Relaxed structures: P63/mmc VP(10-10) on P63mc CdS(11-20)

5 cells of VP(10-10) on 2 of CdS(11-20), with [1-21-3] along [0001]; the film is strained by +2.8% and −2.7% in the plane and +0.5% along its normal. The learned potential PET-MAD placed the film on the substrate, for up to three pairs of terminations. DFT then relaxed up to 6 Å on each side of the interface, with the rest of the substrate held and the rest of the film rigid, and the same atoms of each slab alone.

The interface (36 Cd, 50 P, 36 S and 50 V atoms), relaxed in r2SCAN+rVV10:
172
Lattice="6.7608 0 0 0 14.3734 0 0 0 44.8" pbc="T T F"
S 0.743 2.268 6.891
S 4.123 4.918 6.896
S 0.743 9.455 6.891
S 4.123 12.104 6.896
Cd 3.047 2.802 7.51
Cd 6.428 4.382 7.51
Cd 3.047 9.989 7.51
Cd 6.428 11.569 7.51
Cd 6.753 1.165 9.013
Cd 3.371 6.02 9.016
Cd 6.753 8.352 9.013
Cd 3.371 13.207 9.016
S 4.187 1.238 9.113
S 0.806 5.948 9.113
S 4.187 8.425 9.113
S 0.806 13.135 9.113
S 0.809 2.373 11.134
S 4.19 4.813 11.136
S 0.809 9.56 11.134
S 4.19 11.999 11.136
Cd 3.357 2.417 11.206
Cd 6.738 4.767 11.206
Cd 3.357 9.604 11.206
Cd 6.738 11.954 11.206
Cd 0.003 1.198 13.232
S 4.223 1.198 13.232
S 0.842 5.989 13.232
Cd 3.383 5.989 13.232
Cd 0.003 8.384 13.232
S 4.223 8.384 13.232
S 0.842 13.176 13.232
Cd 3.383 13.176 13.232
S 0.842 2.396 15.306
Cd 3.383 2.396 15.306
Cd 0.003 4.791 15.306
S 4.223 4.791 15.306
S 0.842 9.582 15.306
Cd 3.383 9.582 15.306
Cd 0.003 11.978 15.306
S 4.223 11.978 15.306
Cd 0.003 1.198 17.381
S 4.223 1.198 17.381
S 0.842 5.989 17.381
Cd 3.383 5.989 17.381
Cd 0.003 8.384 17.381
S 4.223 8.384 17.381
S 0.842 13.176 17.381
Cd 3.383 13.176 17.381
S 0.838 2.456 19.423
Cd 3.369 2.5 19.353
Cd 0.009 11.917 19.415
Cd 0.047 4.842 19.488
S 4.259 4.874 19.472
S 0.837 9.515 19.5
Cd 3.382 9.538 19.473
S 4.237 11.918 19.462
S 0.979 13.457 21.197
S 4.296 1.14 21.255
Cd 6.729 8.172 21.511
Cd 3.403 6.044 21.58
S 4.219 8.434 21.624
Cd 3.48 13.157 21.556
Cd 0.04 1.525 21.689
S 0.897 5.857 21.66
Cd 2.7 2.28 22.848
S 4.562 4.197 23.019
S 0.947 9.807 23.235
Cd 0.032 12.476 23.211
Cd 0.587 4.059 23.625
Cd 3.698 9.694 23.795
S 4.373 12.299 23.817
S 6.3 0.967 24.236
P 2.914 1.046 25.147
P 4.327 4.003 25.129
P 5.641 6.77 25.135
P 0.165 9.588 25.214
P 1.505 12.478 25.286
V 0.887 0.318 26.034
V 4.989 1.75 25.992
V 2.308 3.19 26.127
V 3.555 13.217 26.068
V 6.314 4.718 26.213
V 3.691 6.081 26.24
V 4.936 8.82 26.169
V 2.162 10.34 26.223
V 6.286 11.766 26.204
V 0.807 7.489 26.266
P 0.24 2.529 26.962
P 1.611 5.358 26.966
P 2.89 8.195 26.975
P 4.232 11.038 26.98
P 5.596 13.94 26.962
P 3.617 2.479 27.878
P 2.249 13.962 27.898
P 4.961 5.338 27.965
P 6.282 8.221 27.972
P 0.858 11.091 27.959
V 4.274 0.314 28.783
V 1.575 1.757 28.773
V 5.641 3.175 28.807
V 2.922 4.616 28.82
V 0.242 6.058 28.818
V 4.249 7.498 28.822
V 1.563 8.931 28.828
V 5.596 10.384 28.836
V 2.911 11.807 28.804
V 0.196 13.252 28.79
P 6.305 1.035 29.717
P 0.902 3.902 29.73
P 2.245 6.777 29.745
P 3.585 9.65 29.739
P 4.934 12.535 29.729
P 2.918 1.031 30.64
P 4.27 3.906 30.64
P 5.622 6.78 30.64
P 0.213 9.655 30.64
P 1.566 12.53 30.64
V 0.889 0.312 31.55
V 4.946 1.75 31.55
V 2.242 3.187 31.55
V 6.298 4.624 31.55
V 3.594 6.062 31.55
V 0.889 7.499 31.55
V 4.946 8.936 31.55
V 2.242 10.374 31.55
V 6.298 11.811 31.55
V 3.594 13.248 31.55
P 0.213 2.468 32.46
P 1.566 5.343 32.46
P 2.918 8.218 32.46
P 4.27 11.092 32.46
P 5.622 13.967 32.46
P 3.595 2.467 33.355
P 4.947 5.342 33.355
P 6.299 8.217 33.355
P 0.89 11.091 33.355
P 2.242 13.966 33.355
V 4.251 0.321 34.263
V 1.584 1.739 34.264
V 5.604 3.195 34.263
V 2.937 4.613 34.264
V 0.195 6.07 34.263
V 4.289 7.488 34.264
V 1.547 8.945 34.263
V 5.641 10.363 34.264
V 2.899 11.819 34.263
V 0.232 13.237 34.264
P 6.3 1.029 35.104
P 0.892 3.903 35.104
P 2.244 6.778 35.104
P 3.596 9.653 35.104
P 4.948 12.527 35.104
P 2.92 1.03 36.178
P 4.272 3.905 36.178
P 5.624 6.78 36.178
P 0.215 9.654 36.178
P 1.568 12.529 36.178
V 0.802 0.352 36.876
V 5.038 1.706 36.875
V 2.154 3.227 36.876
V 6.39 4.58 36.875
V 3.506 6.102 36.876
V 0.981 7.455 36.875
V 4.858 8.976 36.876
V 2.334 10.33 36.875
V 6.21 11.851 36.876
V 3.686 13.204 36.875
P 0.216 2.47 37.953
P 1.568 5.345 37.953
P 2.92 8.219 37.953
P 4.272 11.094 37.953
P 5.624 13.969 37.953

The strained slab of P63/mmc VP(10-10) alone (50 P and 50 V atoms), relaxed in r2SCAN+rVV10:
100
Lattice="6.7608 0 0 0 14.3734 0 0 0 25.92" pbc="T T F"
P 2.936 1.035 6.574
P 4.288 3.909 6.574
P 5.64 6.784 6.574
P 0.232 9.659 6.574
P 1.584 12.534 6.574
V 0.971 0.287 7.599
V 4.901 1.783 7.599
V 2.323 3.161 7.598
V 6.254 4.658 7.599
V 3.675 6.035 7.599
V 0.845 7.532 7.599
V 5.027 8.911 7.599
V 2.197 10.407 7.599
V 6.38 11.785 7.598
V 3.549 13.282 7.599
P 0.232 2.472 8.348
P 1.584 5.347 8.349
P 2.936 8.222 8.348
P 4.288 11.096 8.349
P 5.641 13.971 8.348
P 3.612 2.472 9.349
P 4.964 5.347 9.349
P 6.317 8.222 9.349
P 0.908 11.096 9.349
P 2.26 13.971 9.349
V 4.303 0.308 10.232
V 1.569 1.762 10.232
V 5.655 3.183 10.232
V 2.922 4.636 10.232
V 0.246 6.058 10.232
V 4.274 7.511 10.232
V 1.599 8.932 10.232
V 5.626 10.386 10.232
V 2.951 11.807 10.232
V 0.217 13.26 10.232
P 6.317 1.035 11.14
P 0.908 3.909 11.14
P 2.26 6.784 11.14
P 3.612 9.659 11.14
P 4.964 12.534 11.14
P 2.936 1.035 12.052
P 4.288 3.91 12.052
P 5.641 6.784 12.052
P 0.232 9.659 12.052
P 1.584 12.534 12.052
V 0.908 0.316 12.962
V 4.964 1.754 12.962
V 2.26 3.191 12.962
V 6.317 4.628 12.962
V 3.612 6.066 12.962
V 0.908 7.503 12.962
V 4.964 8.94 12.962
V 2.26 10.378 12.962
V 6.317 11.815 12.962
V 3.612 13.252 12.962
P 0.232 2.472 13.872
P 1.584 5.347 13.872
P 2.936 8.222 13.872
P 4.288 11.096 13.872
P 5.641 13.971 13.872
P 3.613 2.471 14.767
P 4.965 5.346 14.767
P 6.317 8.221 14.767
P 0.909 11.095 14.767
P 2.261 13.97 14.767
V 4.27 0.325 15.676
V 1.603 1.743 15.676
V 5.622 3.199 15.676
V 2.955 4.617 15.676
V 0.213 6.074 15.676
V 4.307 7.492 15.676
V 1.566 8.949 15.676
V 5.659 10.367 15.676
V 2.918 11.823 15.676
V 0.251 13.241 15.676
P 6.319 1.033 16.516
P 0.91 3.907 16.516
P 2.262 6.782 16.516
P 3.615 9.657 16.516
P 4.967 12.531 16.516
P 2.938 1.034 17.59
P 4.29 3.909 17.59
P 5.643 6.784 17.59
P 0.234 9.658 17.59
P 1.586 12.533 17.59
V 0.82 0.356 18.289
V 5.056 1.71 18.287
V 2.172 3.231 18.289
V 6.409 4.584 18.287
V 3.524 6.106 18.289
V 1 7.459 18.287
V 4.877 8.98 18.289
V 2.352 10.334 18.287
V 6.229 11.855 18.289
V 3.704 13.208 18.287
P 0.234 2.474 19.365
P 1.586 5.348 19.365
P 2.939 8.223 19.365
P 4.291 11.098 19.365
P 5.643 13.973 19.365
